Relaxed structures from a DFT study of Si substituting for Cu at the coincidence interface of Al-terminated θ-CuAl2(001) with O-terminated α-quartz SiO2(0001)

They can include metastable forms and reference structures, such as a clean host or a free molecule. Learned potentials proposed many of the starting structures, and made any amorphous part.

A periodic cell (Al60Cu29O60Si26), relaxed in r2SCAN with the first 33 atoms held:
175
Lattice="6.0007 6.0007 0 -12.0015 6.0007 0 0.1169 0.6609 22.6178" pbc="T T T"
Al 0.619 3.66 0.053
Al -5.55 5.508 0.087
Al 3.239 3.536 0.199
Al -7.924 4.222 0.271
Cu -5.971 8.107 0.367
Cu 0.267 1.267 0.821
Al 4.254 6.035 0.824
Al -0.19 6.169 0.822
Cu -5.81 2.96 0.87
Al -7.875 6.956 1.012
Cu -3.74 4.125 1.244
Al -4.161 9.247 1.242
Si 0.973 8.276 19.82
Si -8.948 5.575 20.029
Si -3.844 6.82 20.084
Si -0.735 3.488 20.204
Si -7.188 10.127 20.227
O -0.461 8.734 20.315
O -10.153 6.341 20.795
O -2.442 6.659 20.939
O -5.091 6.608 21.023
O 2.003 7.923 21.016
O -8.457 9.69 21.11
O -2.273 10.514 21.092
O 0.512 3.317 21.195
O -2.027 3.926 21.155
Al -1.923 8.589 21.187
O -5.868 10.186 21.176
Cu -9.641 8.009 22.038
Al -5.25 11.638 22.083
Al -3.192 2.905 22.272
Al -2.028 5.475 22.258
Cu 2.129 6.307 22.436
Cu -2.009 7.808 1.078
Cu -9.869 5.681 1.412
Cu -1.139 3.593 1.764
Cu -4.196 6.74 1.768
Cu 1.944 7.036 1.812
Cu -7.149 9.688 1.953
Al -2.219 5.643 2.881
Al 0.833 4.771 3.002
Al -5.202 4.762 3.087
Al -6.132 7.677 3.114
Al -0.204 7.71 3.096
Al -0.269 1.636 3.174
Al -9.241 8.834 3.202
Al -3.176 2.838 3.279
Al 3.806 5.624 3.339
Al -8.073 5.722 3.284
Al -2.997 8.542 3.332
Al -5.035 10.492 3.388
Cu -10.179 6.694 4.148
Cu -7.088 3.706 4.228
Cu -1.105 3.722 4.31
Cu 1.828 6.724 4.279
Cu -4.139 6.662 4.356
Cu -7.138 9.655 4.426
Al -2.066 1.661 5.532
Al 0.93 2.691 5.511
Al -5.071 2.769 5.455
Al -3.134 4.684 5.514
Al -6.145 5.744 5.499
Al -0.155 5.721 5.486
Al -8.134 7.645 5.513
Al -3.179 10.584 5.495
Al -6.198 11.725 5.541
Al 2.784 4.613 5.623
Al -2.072 7.582 5.584
Al -5.127 8.697 5.614
Cu -1.105 9.673 6.588
Cu -10.11 6.615 6.655
Cu 1.903 6.72 6.71
Cu -1.1 3.702 6.76
Cu -4.145 6.711 6.809
Cu -7.195 9.665 6.879
Al -7.94 5.79 7.668
Al -3.26 2.787 7.78
Al -0.201 7.532 7.755
Al -0.043 1.477 7.915
Al -5.048 4.685 7.891
Al 1.004 4.733 7.896
Al -3.144 8.71 7.937
Al -5.12 10.553 7.883
Al -2.189 5.715 7.987
Al 3.908 5.778 7.962
Al -9.258 8.671 8.044
Al -6.094 7.742 8.089
Cu -1.013 9.573 8.882
Si -1.097 3.557 9.072
Cu -10.045 6.396 9.082
Cu 1.926 6.822 9.226
Cu -4.115 6.76 9.417
Cu -7.207 9.732 9.422
Al -8.62 4.717 10.095
Al -7.997 7.307 10.081
Al -6.021 5.382 10.29
Al 0.491 8.504 10.329
Al -2.16 7.972 10.435
Al 0.92 4.263 10.518
Al -2.659 2.372 10.593
Al -5.567 11.143 10.591
Al 3.44 5.546 10.715
Al -1.84 5.358 10.804
Al 1.507 1.844 10.949
Al -5.606 8.189 10.869
O -5.416 3.985 11.548
O -2.526 9.571 11.558
O -2.832 3.972 11.675
O -5.009 9.771 11.741
O -0.314 5.049 11.783
O 4.002 7.087 11.787
O -8.862 7.64 11.77
O 2.119 5.181 11.911
O -11.493 6.549 11.857
O -6.341 7.689 12.423
Si -4.185 4.198 12.598
Si -3.687 9.602 12.699
Si -0.747 0.895 12.846
Si 0.836 5.457 12.876
Si -7.812 7.9 12.996
O -4.268 5.69 13.179
O 0.535 6.931 13.464
O -3.554 8.207 13.478
O -0.489 2.263 13.625
O -8.098 9.391 13.566
O -3.637 10.851 13.693
O -4.184 3.141 13.814
O 5.093 5.673 13.873
O 0.938 4.413 14.1
O -8.094 6.896 14.225
Si -3.86 6.828 14.252
Si 1.082 7.943 14.621
Si -7.411 10.345 14.661
Si 0.043 3.258 14.786
Si -8.822 5.623 14.862
O -2.516 6.299 14.982
O -5.024 7.112 15.325
O -1.242 3.968 15.429
O -7.725 4.6 15.43
O -6.214 9.515 15.38
O 2.146 7.108 15.487
O -0.09 8.55 15.556
O 3.536 4.828 15.768
O 0.913 2.439 15.851
O -9.866 6.099 15.992
Si -2.019 5.218 16.086
Si -5.699 8.247 16.262
Si -0.894 9.659 16.435
Si 2.691 5.977 16.519
O -3.299 4.532 16.778
Si -10.505 7.314 16.857
O -6.894 7.49 17.044
O -1.038 6.022 17.082
O 1.46 5.194 17.229
O -5.866 4.579 17.272
O -4.584 8.818 17.284
O -1.962 8.959 17.443
O 3.653 6.782 17.522
O -11.715 6.711 17.734
O -9.361 7.991 17.788
Si -4.398 4.643 17.948
Si 0.19 5.721 18.101
Si -3.359 9.232 18.22
Si -7.837 7.804 18.331
Si 4.892 6.81 18.556
O -4.064 6.051 18.685
O -3.473 10.753 18.723
O 0.743 7.035 18.81
O -4.26 3.442 18.986
O -7.142 9.112 18.962
O -0.388 4.655 19.145
O -1.145 2.184 19.377
O -7.857 6.628 19.445
O 4.697 5.612 19.595
O -3.404 8.381 19.646

A periodic cell (Al60Cu29O60Si26), relaxed in r2SCAN with the first 33 atoms held:
175
Lattice="6.0007 6.0007 0 -12.0015 6.0007 0 0.1169 0.6609 22.6178" pbc="T T T"
Al 0.619 3.66 0.053
Al -5.55 5.508 0.087
Al 3.239 3.536 0.199
Al -7.924 4.222 0.271
Cu -5.971 8.107 0.367
Cu 0.267 1.267 0.821
Al 4.254 6.035 0.824
Al -0.19 6.169 0.822
Cu -5.81 2.96 0.87
Al -7.875 6.956 1.012
Cu -3.74 4.125 1.244
Al -4.161 9.247 1.242
Si 0.973 8.276 19.82
Si -8.948 5.575 20.029
Si -3.844 6.82 20.084
Si -0.735 3.488 20.204
Si -7.188 10.127 20.227
O -0.461 8.734 20.315
O -10.153 6.341 20.795
O -2.442 6.659 20.939
O -5.091 6.608 21.023
O 2.003 7.923 21.016
O -8.457 9.69 21.11
O -2.273 10.514 21.092
O 0.512 3.317 21.195
O -2.027 3.926 21.155
Al -1.923 8.589 21.187
O -5.868 10.186 21.176
Cu -9.641 8.009 22.038
Al -5.25 11.638 22.083
Al -3.192 2.905 22.272
Al -2.028 5.475 22.258
Cu 2.129 6.307 22.436
Cu -2.01 7.807 1.093
Cu -9.868 5.68 1.4
Cu -1.149 3.58 1.746
Cu -4.205 6.747 1.767
Cu 1.933 7.02 1.81
Cu -7.167 9.673 1.971
Al -2.235 5.645 2.868
Al 0.84 4.769 2.982
Al -5.188 4.762 3.099
Al -6.137 7.677 3.131
Al -0.205 7.7 3.106
Al -0.286 1.61 3.158
Al -9.252 8.826 3.214
Al -3.2 2.816 3.255
Al 3.792 5.619 3.343
Al -8.092 5.731 3.283
Al -3.028 8.549 3.352
Al -5.06 10.505 3.378
Cu -7.092 3.711 4.196
Cu -1.12 3.71 4.239
Cu -10.199 6.691 4.17
Cu 1.822 6.718 4.29
Cu -4.153 6.664 4.373
Cu -7.145 9.658 4.444
Al -5.059 2.759 5.45
Al -0.169 5.715 5.427
Al -2.091 1.651 5.503
Al 0.915 2.691 5.483
Al -3.148 4.678 5.494
Al -6.174 5.76 5.491
Al -8.159 7.651 5.525
Al -3.2 10.607 5.477
Al 2.777 4.619 5.636
Al -2.088 7.541 5.589
Al -5.128 8.698 5.615
Al -6.212 11.746 5.569
Cu -1.116 9.661 6.546
Cu -1.109 3.675 6.629
Cu -10.15 6.639 6.681
Cu 1.897 6.711 6.748
Cu -4.179 6.698 6.886
Cu -7.191 9.705 6.89
Al -5.028 4.51 7.747
Al -7.962 5.773 7.654
Al -0.214 7.511 7.745
Al 0.905 4.659 7.789
Al -3.107 8.78 7.838
Al -3.075 2.719 7.896
Al -2.128 5.659 7.932
Al -5.115 10.578 7.909
Al -0.059 1.675 8.006
Al 3.95 5.813 7.987
Al -9.236 8.661 8.046
Al -6.221 7.778 8.058
Cu -0.995 9.549 8.858
Cu -1.093 3.74 9.025
Cu -10.048 6.426 9.091
Cu 1.929 6.683 9.235
Si -4.203 6.828 9.377
Cu -7.232 9.797 9.443
Al 0.864 8.711 10.032
Al -2.696 10.612 10.017
Al -7.993 7.22 10.096
Al -6.072 5.347 10.25
Al 0.856 4.185 10.381
Al -2.004 7.887 10.383
Al -2.354 2.515 10.594
Al -5.565 11.204 10.599
Al -5.727 8.345 10.847
Al -1.621 5.322 10.876
Al 3.355 5.565 10.857
Al 1.582 1.862 10.999
O -5.257 4.02 11.416
O -2.506 9.462 11.485
O 4.149 7.166 11.718
O -4.961 9.812 11.716
O -2.691 4.028 11.787
O -0.071 5.044 11.798
O -8.805 7.597 11.795
O -11.404 6.561 11.896
O 2.424 5.423 12.349
O -6.294 7.733 12.417
Si -4.121 4.213 12.587
Si -3.636 9.574 12.662
Si -0.687 0.902 12.852
Si 0.974 5.475 12.988
Si -7.761 7.88 13.022
O -4.295 5.696 13.176
O -3.545 8.201 13.472
O 0.444 6.903 13.569
O -8.091 9.347 13.612
O -3.536 10.839 13.63
O -0.44 2.248 13.663
O -4.232 3.13 13.769
O 5.126 5.647 13.83
O 0.956 4.4 14.195
O -7.995 6.847 14.234
Si -3.87 6.828 14.248
Si 1.061 7.954 14.637
Si -7.406 10.355 14.657
Si 0.031 3.26 14.834
Si -8.802 5.612 14.851
O -2.533 6.299 14.985
O -5.032 7.128 15.319
O -1.292 3.954 15.414
O -6.206 9.539 15.4
O -7.768 4.583 15.503
O 2.162 7.154 15.498
O -0.071 8.584 15.604
O 3.551 4.868 15.756
O 0.848 2.453 15.947
O -9.899 6.128 15.914
Si -2.038 5.213 16.083
Si -5.696 8.26 16.266
Si 2.697 6.006 16.512
Si -0.898 9.661 16.486
O -3.327 4.538 16.773
Si -10.518 7.291 16.866
O -1.043 6.003 17.078
O -6.884 7.493 17.05
O 1.47 5.215 17.224
O -5.89 4.604 17.322
O -4.574 8.815 17.291
O 3.664 6.793 17.528
O -1.948 8.93 17.493
O -11.699 6.649 17.759
O -9.356 7.949 17.788
Si -4.405 4.649 17.959
Si 0.192 5.721 18.095
Si -3.356 9.227 18.235
Si -7.831 7.796 18.335
Si 4.9 6.8 18.561
O -4.052 6.057 18.686
O -3.465 10.756 18.719
O 0.733 7.041 18.807
O -4.256 3.447 18.995
O -7.149 9.113 18.961
O -0.379 4.658 19.149
O -1.123 2.181 19.373
O -7.848 6.627 19.459
O 4.681 5.616 19.612
O -3.415 8.39 19.668

A periodic cell (Al60Cu29O60Si26), relaxed in r2SCAN with the first 33 atoms held:
175
Lattice="6.0007 6.0007 0 -12.0015 6.0007 0 0.1169 0.6609 22.6178" pbc="T T T"
Al 0.619 3.66 0.053
Al -5.55 5.508 0.087
Al 3.239 3.536 0.199
Al -7.924 4.222 0.271
Cu -5.971 8.107 0.367
Cu 0.267 1.267 0.821
Al 4.254 6.035 0.824
Al -0.19 6.169 0.822
Cu -5.81 2.96 0.87
Al -7.875 6.956 1.012
Cu -3.74 4.125 1.244
Al -4.161 9.247 1.242
Si 0.973 8.276 19.82
Si -8.948 5.575 20.029
Si -3.844 6.82 20.084
Si -0.735 3.488 20.204
Si -7.188 10.127 20.227
O -0.461 8.734 20.315
O -10.153 6.341 20.795
O -2.442 6.659 20.939
O -5.091 6.608 21.023
O 2.003 7.923 21.016
O -8.457 9.69 21.11
O -2.273 10.514 21.092
O 0.512 3.317 21.195
O -2.027 3.926 21.155
Al -1.923 8.589 21.187
O -5.868 10.186 21.176
Cu -9.641 8.009 22.038
Al -5.25 11.638 22.083
Al -3.192 2.905 22.272
Al -2.028 5.475 22.258
Cu 2.129 6.307 22.436
Cu -2.007 7.805 1.075
Cu -9.874 5.683 1.407
Cu -1.148 3.578 1.748
Cu -4.201 6.752 1.755
Cu 1.931 7.021 1.818
Cu -7.147 9.696 1.956
Al -2.232 5.649 2.857
Al 0.857 4.779 2.994
Al -5.189 4.77 3.095
Al -6.137 7.68 3.11
Al -0.197 7.698 3.124
Al -0.274 1.624 3.16
Al -9.238 8.83 3.2
Al -3.212 2.818 3.277
Al -8.085 5.736 3.286
Al -2.983 8.558 3.321
Al 3.791 5.629 3.35
Al -5.033 10.502 3.389
Cu -7.08 3.718 4.217
Cu -1.115 3.729 4.232
Cu -10.185 6.705 4.168
Cu -4.145 6.686 4.341
Cu 1.832 6.718 4.328
Cu -7.136 9.659 4.423
Al -2.09 1.642 5.524
Al 0.921 2.698 5.485
Al -5.051 2.769 5.495
Al -3.142 4.708 5.46
Al -0.166 5.744 5.456
Al -6.153 5.758 5.485
Al -8.137 7.649 5.513
Al -3.193 10.617 5.5
Al -6.188 11.753 5.541
Al -2.089 7.589 5.567
Al -5.113 8.702 5.611
Al 2.791 4.62 5.66
Cu -1.125 3.691 6.605
Cu -1.129 9.698 6.567
Cu -10.135 6.654 6.684
Cu -4.144 6.699 6.801
Cu 1.911 6.691 6.875
Cu -7.158 9.661 6.863
Al -7.935 5.813 7.665
Al -0.268 7.576 7.704
Al -3.119 2.841 7.82
Al -5.032 4.646 7.846
Al 0.89 4.557 7.775
Al -2.177 5.694 7.943
Al 4.075 5.788 7.921
Al -3.152 8.718 7.928
Al -5.107 10.586 7.885
Al -0.036 1.678 8.021
Al -9.202 8.664 8.05
Al -6.082 7.766 8.089
Cu -1.007 9.585 8.865
Cu -1.139 3.738 8.983
Cu -10.025 6.41 9.099
Si 1.903 6.812 9.301
Cu -4.117 6.783 9.381
Cu -7.223 9.776 9.434
Al -8.589 4.717 10.102
Al -7.957 7.3 10.081
Al -5.975 5.378 10.261
Al 0.731 4.05 10.401
Al -2.169 7.943 10.42
Al 0.419 8.506 10.354
Al -2.337 2.501 10.564
Al -5.531 11.132 10.596
Al -1.718 5.318 10.795
Al 3.402 5.487 10.81
Al -5.576 8.173 10.871
Al -10.422 7.79 11.021
O -5.328 3.962 11.51
O -2.501 9.561 11.555
O -2.739 3.983 11.737
O 4.139 7.126 11.691
O -4.981 9.75 11.729
O -0.159 5.044 11.758
O -8.793 7.603 11.788
O -11.413 6.493 11.908
O 2.353 5.373 12.22
O -6.283 7.664 12.434
Si -4.128 4.169 12.607
Si -3.663 9.58 12.695
Si -0.705 0.874 12.838
Si 0.93 5.455 12.921
Si -7.749 7.857 13.021
O -4.266 5.653 13.201
O 0.457 6.891 13.531
O -3.533 8.174 13.45
O -0.458 2.231 13.634
O -8.065 9.333 13.598
O -3.623 10.819 13.7
O -4.183 3.087 13.795
O 5.083 5.649 13.846
O 0.946 4.38 14.13
O -8.035 6.832 14.229
Si -3.857 6.812 14.25
Si 1.068 7.916 14.633
Si -7.404 10.335 14.663
Si 0.035 3.244 14.798
Si -8.817 5.597 14.873
O -2.518 6.301 14.997
O -5.023 7.123 15.314
O -1.272 3.949 15.402
O -6.193 9.533 15.398
O -7.753 4.564 15.476
O 2.145 7.092 15.498
O -0.07 8.557 15.587
O 3.544 4.816 15.769
O 0.872 2.436 15.899
O -9.874 6.112 15.971
Si -2.016 5.206 16.082
Si -5.685 8.253 16.265
Si 2.702 5.966 16.522
Si -0.886 9.647 16.468
O -3.295 4.529 16.786
Si -10.508 7.306 16.869
O -6.879 7.493 17.049
O -1.014 5.997 17.067
O -5.866 4.591 17.289
O 1.486 5.181 17.256
O -4.56 8.807 17.286
O 3.676 6.775 17.515
O -1.936 8.936 17.488
O -11.693 6.681 17.765
O -9.352 7.982 17.786
Si -4.394 4.646 17.954
Si 0.204 5.715 18.103
Si -3.346 9.226 18.232
Si -7.829 7.803 18.331
Si 4.901 6.804 18.561
O -4.055 6.056 18.684
O -3.464 10.752 18.721
O 0.742 7.041 18.805
O -4.257 3.448 18.996
O -7.14 9.114 18.962
O -0.386 4.663 19.156
O -1.138 2.186 19.372
O -7.854 6.629 19.451
O 4.687 5.617 19.61
O -3.409 8.387 19.663

A periodic cell (Al60Cu29O60Si26), relaxed in r2SCAN with the first 33 atoms held:
175
Lattice="6.0007 6.0007 0 -12.0015 6.0007 0 0.1169 0.6609 22.6178" pbc="T T T"
Al 0.619 3.66 0.053
Al -5.55 5.508 0.087
Al 3.239 3.536 0.199
Al -7.924 4.222 0.271
Cu -5.971 8.107 0.367
Cu 0.267 1.267 0.821
Al 4.254 6.035 0.824
Al -0.19 6.169 0.822
Cu -5.81 2.96 0.87
Al -7.875 6.956 1.012
Cu -3.74 4.125 1.244
Al -4.161 9.247 1.242
Si 0.973 8.276 19.82
Si -8.948 5.575 20.029
Si -3.844 6.82 20.084
Si -0.735 3.488 20.204
Si -7.188 10.127 20.227
O -0.461 8.734 20.315
O -10.153 6.341 20.795
O -2.442 6.659 20.939
O -5.091 6.608 21.023
O 2.003 7.923 21.016
O -8.457 9.69 21.11
O -2.273 10.514 21.092
O 0.512 3.317 21.195
O -2.027 3.926 21.155
Al -1.923 8.589 21.187
O -5.868 10.186 21.176
Cu -9.641 8.009 22.038
Al -5.25 11.638 22.083
Al -3.192 2.905 22.272
Al -2.028 5.475 22.258
Cu 2.129 6.307 22.436
Cu -2.005 7.812 1.085
Cu -9.87 5.682 1.417
Cu -1.136 3.586 1.747
Cu -4.202 6.747 1.755
Cu 1.937 7.037 1.806
Cu -7.154 9.689 1.973
Al -2.216 5.653 2.839
Al 0.867 4.779 2.973
Al -5.179 4.764 3.1
Al -6.127 7.693 3.132
Al -0.204 7.708 3.106
Al -0.253 1.631 3.157
Al -3.183 2.834 3.259
Al -8.065 5.744 3.289
Al -2.989 8.569 3.328
Al -9.215 8.842 3.261
Al 3.825 5.62 3.364
Al -5.05 10.498 3.397
Cu -7.075 3.729 4.223
Cu -1.087 3.734 4.236
Cu -10.174 6.69 4.157
Cu -4.119 6.674 4.328
Cu 1.848 6.725 4.272
Cu -7.123 9.67 4.497
Al -5.041 2.784 5.443
Al -0.129 5.738 5.431
Al -2.06 1.684 5.483
Al 0.941 2.695 5.473
Al -3.108 4.695 5.46
Al -6.139 5.773 5.501
Al -3.172 10.588 5.477
Al -2.045 7.583 5.567
Al -8.119 7.657 5.553
Al -5.095 8.694 5.621
Al -6.2 11.755 5.598
Al 2.807 4.606 5.687
Cu -1.056 3.717 6.62
Cu -1.091 9.678 6.572
Cu -10.125 6.633 6.658
Cu 1.916 6.736 6.715
Cu -4.091 6.683 6.775
Cu -7.161 9.709 7.049
Al -7.946 5.784 7.649
Al -0.156 7.579 7.716
Al -3.1 2.821 7.788
Al -5.01 4.656 7.842
Al -4.977 10.558 7.844
Al 0.927 4.738 7.885
Al -2.12 5.704 7.927
Al 3.949 5.964 7.941
Al -3.091 8.669 7.943
Al -0.021 1.693 8.001
Al -6.029 7.645 8.021
Al -9.294 8.641 7.992
Cu -0.968 9.58 8.867
Cu -1.129 3.738 8.989
Cu -9.986 6.425 9.087
Cu 1.974 6.925 9.193
Cu -4.07 6.758 9.381
Si -7.262 9.851 9.514
Al -8.562 4.678 10.094
Al -7.907 7.256 10.057
Al -5.938 5.347 10.281
Al 0.555 8.496 10.299
Al 0.718 4.04 10.434
Al -2.091 7.92 10.418
Al -2.4 2.473 10.527
Al -5.389 11.152 10.588
Al -1.72 5.292 10.815
Al 3.201 5.663 10.792
Al -5.511 8.099 10.874
Al -10.388 7.797 11.016
O -5.32 3.941 11.509
O -2.459 9.527 11.555
O -2.743 3.963 11.739
O 4.161 7.115 11.669
O -4.94 9.724 11.695
O -0.173 5.014 11.796
O -8.747 7.601 11.753
O -11.38 6.486 11.903
O 2.333 5.426 12.294
O -6.253 7.67 12.443
Si -4.128 4.144 12.614
Si -3.633 9.55 12.684
Si -0.69 0.855 12.819
Si 0.895 5.454 12.966
Si -7.728 7.847 13.01
O -4.273 5.624 13.217
O -3.524 8.143 13.437
O -0.446 2.204 13.629
O 0.393 6.878 13.577
O -8.068 9.314 13.593
O -3.609 10.788 13.691
O -4.191 3.052 13.791
O 5.098 5.622 13.816
O 0.931 4.367 14.163
O -8.03 6.807 14.2
Si -3.855 6.792 14.253
Si -7.403 10.323 14.649
Si 1.049 7.903 14.651
Si 0.016 3.219 14.804
Si -8.817 5.585 14.861
O -2.516 6.286 14.999
O -5.017 7.118 15.316
O -1.307 3.913 15.387
O -6.193 9.523 15.389
O -7.758 4.565 15.491
O 2.129 7.077 15.508
O -0.067 8.567 15.611
O 3.55 4.816 15.753
O 0.843 2.423 15.92
O -9.882 6.113 15.946
Si -2.015 5.185 16.078
Si -5.681 8.251 16.263
Si 2.711 5.957 16.524
Si -0.889 9.653 16.485
O -3.299 4.526 16.792
Si -10.51 7.292 16.87
O -0.989 5.965 17.046
O -6.874 7.491 17.048
O -5.873 4.602 17.305
O 1.512 5.168 17.281
O -4.56 8.811 17.284
O 3.695 6.772 17.501
O -1.936 8.933 17.5
O -11.678 6.657 17.78
O -9.347 7.971 17.775
Si -4.395 4.648 17.96
Si 0.216 5.708 18.103
Si -3.349 9.226 18.236
Si -7.827 7.801 18.329
Si 4.909 6.8 18.561
O -4.051 6.061 18.683
O -3.464 10.754 18.72
O 0.739 7.047 18.795
O -4.257 3.452 19.003
O -7.143 9.116 18.959
O -0.386 4.67 19.164
O -1.129 2.188 19.363
O -7.854 6.63 19.451
O 4.68 5.619 19.615
O -3.414 8.389 19.667

A periodic cell (Al60Cu29O60Si26), relaxed in r2SCAN with the first 33 atoms held:
175
Lattice="6.0007 6.0007 0 -12.0015 6.0007 0 0.1169 0.6609 22.6178" pbc="T T T"
Al 0.619 3.66 0.053
Al -5.55 5.508 0.087
Al 3.239 3.536 0.199
Al -7.924 4.222 0.271
Cu -5.971 8.107 0.367
Cu 0.267 1.267 0.821
Al 4.254 6.035 0.824
Al -0.19 6.169 0.822
Cu -5.81 2.96 0.87
Al -7.875 6.956 1.012
Cu -3.74 4.125 1.244
Al -4.161 9.247 1.242
Si 0.973 8.276 19.82
Si -8.948 5.575 20.029
Si -3.844 6.82 20.084
Si -0.735 3.488 20.204
Si -7.188 10.127 20.227
O -0.461 8.734 20.315
O -10.153 6.341 20.795
O -2.442 6.659 20.939
O -5.091 6.608 21.023
O 2.003 7.923 21.016
O -8.457 9.69 21.11
O -2.273 10.514 21.092
O 0.512 3.317 21.195
O -2.027 3.926 21.155
Al -1.923 8.589 21.187
O -5.868 10.186 21.176
Cu -9.641 8.009 22.038
Al -5.25 11.638 22.083
Al -3.192 2.905 22.272
Al -2.028 5.475 22.258
Cu 2.129 6.307 22.436
Cu -2.002 7.811 1.089
Cu -9.862 5.679 1.414
Cu -1.142 3.599 1.74
Cu -4.202 6.752 1.764
Cu 1.93 7.041 1.81
Cu -7.145 9.703 1.956
Al -2.221 5.664 2.853
Al 0.862 4.795 2.973
Al -5.174 4.772 3.119
Al -6.133 7.698 3.118
Al -0.204 7.734 3.119
Al -0.262 1.649 3.155
Al 2.765 2.854 3.211
Al -3.179 2.842 3.257
Al 3.809 5.645 3.348
Al -8.067 5.743 3.302
Al -2.963 8.59 3.331
Al -5.031 10.511 3.391
Cu -1.096 3.75 4.232
Cu -10.18 6.712 4.154
Cu -7.07 3.742 4.286
Cu -4.125 6.711 4.341
Cu 1.837 6.749 4.281
Cu -7.134 9.685 4.436
Al -0.137 5.739 5.42
Al -2.065 1.688 5.495
Al 0.925 2.718 5.475
Al -5.027 2.802 5.484
Al -3.093 4.734 5.454
Al -6.139 5.805 5.511
Al -8.147 7.685 5.499
Al -3.194 10.63 5.522
Al 2.789 4.622 5.638
Al -2.033 7.614 5.601
Al -5.126 8.732 5.602
Al -6.197 11.767 5.561
Cu -1.088 3.734 6.629
Cu -10.148 6.682 6.673
Cu 1.94 6.713 6.722
Cu -1.091 9.72 6.656
Cu -4.104 6.754 6.78
Cu -7.176 9.704 6.89
Al -7.954 5.935 7.627
Al -0.126 7.471 7.74
Al -3.13 2.797 7.794
Al -4.892 4.754 7.841
Al 0.909 4.707 7.882
Al -3.214 8.718 7.943
Al -5.115 10.609 7.896
Al -0.056 1.679 7.982
Al -2.13 5.72 7.963
Al 3.939 5.82 7.997
Al -9.238 8.705 8.036
Al -6.057 7.791 8.093
Si -0.935 9.589 8.856
Cu -1.159 3.688 8.997
Cu -10.033 6.439 9.091
Cu 1.959 6.889 9.22
Cu -4.092 6.774 9.42
Cu -7.212 9.774 9.438
Al -8.616 4.771 10.089
Al -7.959 7.33 10.068
Al -5.944 5.395 10.316
Al 0.696 4.043 10.447
Al -2.471 2.42 10.538
Al -2.17 7.908 10.457
Al 0.449 8.291 10.474
Al -5.559 11.151 10.597
Al -1.785 5.222 10.784
Al 3.327 5.546 10.763
Al -5.587 8.211 10.865
Al -10.434 7.789 11.035
O -5.388 3.932 11.502
O -2.497 9.565 11.503
O -2.807 3.933 11.724
O 4.093 7.104 11.717
O -4.97 9.767 11.72
O -0.244 5.012 11.792
O -8.798 7.598 11.789
O -11.439 6.499 11.911
O 2.271 5.31 12.156
O -6.287 7.681 12.424
Si -4.185 4.149 12.597
Si -3.644 9.575 12.667
Si -0.735 0.868 12.843
Si 0.88 5.433 12.918
Si -7.753 7.855 13.019
O -4.295 5.643 13.181
O -3.511 8.153 13.401
O 0.444 6.878 13.532
O -0.486 2.222 13.643
O -8.082 9.321 13.612
O -3.593 10.801 13.684
O -4.232 3.088 13.803
O 5.067 5.64 13.851
O 0.927 4.372 14.137
O -8.016 6.815 14.221
Si -3.856 6.803 14.222
Si 1.051 7.899 14.641
Si -7.414 10.326 14.67
Si 0.023 3.228 14.805
Si -8.803 5.583 14.866
O -2.519 6.274 14.964
O -5.006 7.139 15.295
O -1.276 3.929 15.429
O -6.195 9.532 15.398
O -7.745 4.549 15.475
O 2.146 7.082 15.489
O -0.08 8.528 15.611
O 3.538 4.805 15.781
O 0.88 2.419 15.889
O -9.868 6.097 15.958
Si -2.024 5.199 16.076
Si -5.679 8.253 16.26
Si 2.698 5.962 16.525
Si -0.888 9.634 16.478
O -3.312 4.536 16.777
Si -10.502 7.289 16.861
O -6.868 7.487 17.046
O -1.029 5.998 17.063
O -5.874 4.584 17.296
O 1.474 5.185 17.253
O -4.562 8.808 17.286
O 3.672 6.774 17.515
O -1.942 8.93 17.497
O -11.694 6.672 17.756
O -9.345 7.965 17.775
Si -4.398 4.646 17.956
Si 0.191 5.719 18.1
Si -3.351 9.226 18.236
Si -7.823 7.797 18.327
Si 4.903 6.803 18.556
O -4.058 6.056 18.684
O -3.469 10.753 18.721
O 0.734 7.044 18.8
O -4.254 3.447 18.996
O -7.142 9.111 18.961
O -0.394 4.667 19.156
O -1.13 2.185 19.367
O -7.851 6.625 19.448
O 4.689 5.616 19.606
O -3.414 8.388 19.667
